Relaxed crystal structures

Li4CoFe3O8 (P1), relaxed in r2SCAN+U:
{"group": "P1", "cell": {"a": 5.498, "b": 6.338, "c": 5.04, "alpha": 89.85, "beta": 89.64, "gamma": 90.2}, "sites": [["Co", "1a", 0.082, 0.126, 0], ["Fe", "1a", 0.9134, 0.8734, 0.5011], ["Fe", "1a", 0.5791, 0.3683, 0.0067], ["Fe", "1a", 0.4111, 0.6232, 0.5051], ["Li", "1a", 0.4132, 0.1199, 0.5002], ["Li", "1a", 0.5787, 0.8712, 1.0022], ["Li", "1a", 0.9156, 0.3721, 0.4972], ["Li", "1a", 0.0773, 0.6227, 0.9999], ["O", "1a", 0.4043, 0.1282, 0.9009], ["O", "1a", 0.5879, 0.8621, 0.3951], ["O", "1a", 0.9025, 0.3575, 0.8923], ["O", "1a", 0.0871, 0.6329, 0.3939], ["O", "1a", 0.0749, 0.1141, 0.3721], ["O", "1a", 0.92, 0.8867, 0.8735], ["O", "1a", 0.571, 0.3817, 0.3783], ["O", "1a", 0.4211, 0.6096, 0.8776]]}

Li3CoFe3O8 (P1), relaxed in r2SCAN+U:
{"group": "P1", "cell": {"a": 5.459, "b": 6.408, "c": 5.093, "alpha": 89.93, "beta": 89.92, "gamma": 89.6}, "sites": [["Co", "1a", 0.082, 0.126, 0], ["Fe", "1a", 0.916, 0.8739, 0.4958], ["Fe", "1a", 0.5845, 0.3705, 0.0093], ["Fe", "1a", 0.4228, 0.6249, 0.5031], ["Li", "1a", 0.5767, 0.8744, 0.0062], ["Li", "1a", 0.9222, 0.3783, 0.4923], ["Li", "1a", 0.0906, 0.6237, 1.0009], ["O", "1a", 0.3979, 0.1371, 0.9259], ["O", "1a", 0.6024, 0.8495, 0.3849], ["O", "1a", 0.9145, 0.3559, 0.8878], ["O", "1a", 0.0952, 0.638, 0.3898], ["O", "1a", 0.0408, 0.1142, 0.3445], ["O", "1a", 0.9372, 0.8944, 0.8661], ["O", "1a", 0.593, 0.4005, 0.3645], ["O", "1a", 0.4325, 0.6107, 0.8738]]}

Li2CoFe4O8 (P1), relaxed in r2SCAN+U:
{"group": "P1", "cell": {"a": 5.535, "b": 6.457, "c": 5.131, "alpha": 89.95, "beta": 89.71, "gamma": 90.01}, "sites": [["Fe", "1a", 0.078, 0.126, 0], ["Fe", "1a", 0.9184, 0.8678, 0.4953], ["Fe", "1a", 0.5873, 0.3658, 0.0041], ["Fe", "1a", 0.4128, 0.6116, 0.4973], ["Co", "1a", 0.5776, 0.8717, 0.0038], ["Li", "1a", 0.9125, 0.3693, 0.493], ["Li", "1a", 0.0787, 0.615, -0.0024], ["O", "1a", 0.4099, 0.1273, 0.9214], ["O", "1a", 0.6002, 0.8375, 0.3827], ["O", "1a", 0.9094, 0.3609, 0.8831], ["O", "1a", 0.0937, 0.6326, 0.3852], ["O", "1a", 0.0307, 0.1103, 0.3534], ["O", "1a", 0.9212, 0.88, 0.8671], ["O", "1a", 0.586, 0.3968, 0.3594], ["O", "1a", 0.4276, 0.6091, 0.8715]]}

CoFe3O6 (C2), relaxed in r2SCAN+U:
{"group": "C2", "cell": {"a": 8.413, "b": 8.447, "c": 6.365, "beta": 107.4}, "sites": [["Fe", "2a", 0, 0, 0], ["Fe", "4c", 0.183, 0.3506, 0.1749], ["Fe", "2b", 0, 0.1106, 0.5], ["Co", "4c", 0.0863, 0.7262, 0.3074], ["Fe", "4c", 0.8351, 0.4744, 0.3214], ["O", "2a", 0, 0.2301, 0], ["O", "2a", 0, 0.7515, 0], ["O", "4c", 0.2617, 0.4776, 0.9941], ["O", "4c", 0.0918, 0.9751, 0.3285], ["O", "4c", 0.0796, 0.4871, 0.3341], ["O", "4c", 0.3518, 0.2172, 0.35], ["O", "4c", 0.8259, 0.243, 0.3574]]}

CoFe3O6 (P1), relaxed in r2SCAN+U:
{"group": "P1", "cell": {"a": 5.948, "b": 5.974, "c": 6.389, "alpha": 102.48, "beta": 102.21, "gamma": 88.89}, "sites": [["Co", "1a", 0, 0, 0], ["Co", "1a", 0.3262, 0.3598, 0.3109], ["Fe", "1a", 0.1491, 0.8865, 0.485], ["Fe", "1a", 0.2049, 0.4725, 0.8145], ["Fe", "1a", 0.4982, 0.999, 0.0027], ["Fe", "1a", 0.6771, 0.6727, 0.6283], ["Fe", "1a", 0.6777, 0.1773, 0.6209], ["Fe", "1a", 0.7891, 0.526, 0.1352], ["O", "1a", 0.0808, 0.0819, 0.2942], ["O", "1a", 0.0963, 0.5814, 0.3124], ["O", "1a", 0.2501, 0.7788, 0.9546], ["O", "1a", 0.2506, 0.2492, -0.0062], ["O", "1a", 0.4297, 0.4342, 0.6295], ["O", "1a", 0.4517, 0.9406, 0.6563], ["O", "1a", 0.5449, 0.1328, 0.3129], ["O", "1a", 0.5894, 0.5912, 0.3193], ["O", "1a", 0.7379, 0.2231, 0.9647], ["O", "1a", 0.7453, 0.7649, 0.9742], ["O", "1a", 0.8991, 0.4246, 0.6659], ["O", "1a", 0.9118, 0.9277, 0.654]]}

CoFe3O6 (C2), relaxed in r2SCAN+U:
{"group": "C2", "cell": {"a": 8.344, "b": 8.332, "c": 6.497, "beta": 107.11}, "sites": [["Fe", "2a", 0, 0, 0], ["Co", "4c", 0.1876, 0.35, 0.1693], ["Fe", "2b", 0, 0.1067, 0.5], ["Fe", "4c", 0.0839, 0.7208, 0.3044], ["Fe", "4c", 0.8356, 0.4689, 0.3221], ["O", "2a", 0, 0.2322, 0], ["O", "2a", 0, 0.7542, 0], ["O", "4c", 0.2557, 0.4769, 0.9877], ["O", "4c", 0.0886, 0.9715, 0.3243], ["O", "4c", 0.0816, 0.4809, 0.3388], ["O", "4c", 0.3491, 0.2156, 0.3487], ["O", "4c", 0.8261, 0.2369, 0.3499]]}

Li4CoFe3O8 (Pm), relaxed in r2SCAN+U:
{"group": "Pm", "cell": {"a": 5.469, "b": 6.345, "c": 5.022, "beta": 90.23}, "sites": [["Co", "1a", 0.335, 0, 0], ["Fe", "1b", 0.3482, 0.5, 0.0109], ["Fe", "1a", 0.6811, 0, 0.5027], ["Fe", "1b", 0.6885, 0.5, 0.509], ["Li", "2c", 0.1814, 0.248, 0.5006], ["Li", "2c", 0.846, 0.247, 0.0037], ["O", "1a", 0.3573, 0, 0.3744], ["O", "1b", 0.3628, 0.5, 0.3835], ["O", "1a", 0.6614, 0, 0.876], ["O", "1b", 0.6709, 0.5, 0.8826], ["O", "2c", 0.839, 0.2497, 0.397], ["O", "2c", 0.1939, 0.2507, 0.8998]]}

Li4CoFe3O8 (P-4m2), relaxed in r2SCAN+U:
{"group": "P-4m2", "cell": {"a": 4.052, "c": 8.604}, "sites": [["Co", "1a", 0, 0, 0], ["Fe", "1c", 0.5, 0.5, 0.5], ["Fe", "2g", 0, 0.5, 0.2443], ["Li", "1d", 0, 0, 0.5], ["Li", "1b", 0.5, 0.5, 0], ["Li", "2g", 0, 0.5, 0.7687], ["O", "2e", 0, 0, 0.2214], ["O", "2f", 0.5, 0.5, 0.2647], ["O", "2g", 0, 0.5, 0.0131], ["O", "2g", 0, 0.5, 0.4787]]}

Li4CoFe3O8 (C2/m), relaxed in r2SCAN+U:
{"group": "C2/m", "cell": {"a": 5.076, "b": 2.965, "c": 19.361, "beta": 94.35}, "sites": [["Li", "4i", 0.1282, 0, 0.3746], ["Li", "4i", 0.3814, 0, 0.1237], ["Co", "2a", 0, 0, 0], ["Fe", "2d", 0, 0.5, 0.5], ["Fe", "4i", 0.2437, 0, 0.7508], ["O", "4i", 0.0731, 0, 0.1912], ["O", "4i", 0.1833, 0, 0.5579], ["O", "4i", 0.2995, 0, 0.9431], ["O", "4i", 0.4396, 0, 0.3071]]}

Li4CoFe3O8 (C2), relaxed in r2SCAN+U:
{"group": "C2", "cell": {"a": 7.587, "b": 7.619, "c": 6.34, "beta": 90.35}, "sites": [["Co", "2a", 0, 0.18, 0], ["Fe", "2b", 0, 0.8378, 0.5], ["Fe", "4c", 0.8266, 0.5099, 0.2469], ["Li", "2a", 0, 0.8269, 0], ["Li", "2b", 0, 0.1937, 0.5], ["Li", "4c", 0.1832, 0.5098, 0.2508], ["O", "4c", 0.011, 0.3248, 0.7653], ["O", "4c", 0.9891, 0.6956, 0.26], ["O", "4c", 0.6833, 0.5184, 0.0065], ["O", "4c", 0.3138, 0.4998, 0.5126]]}
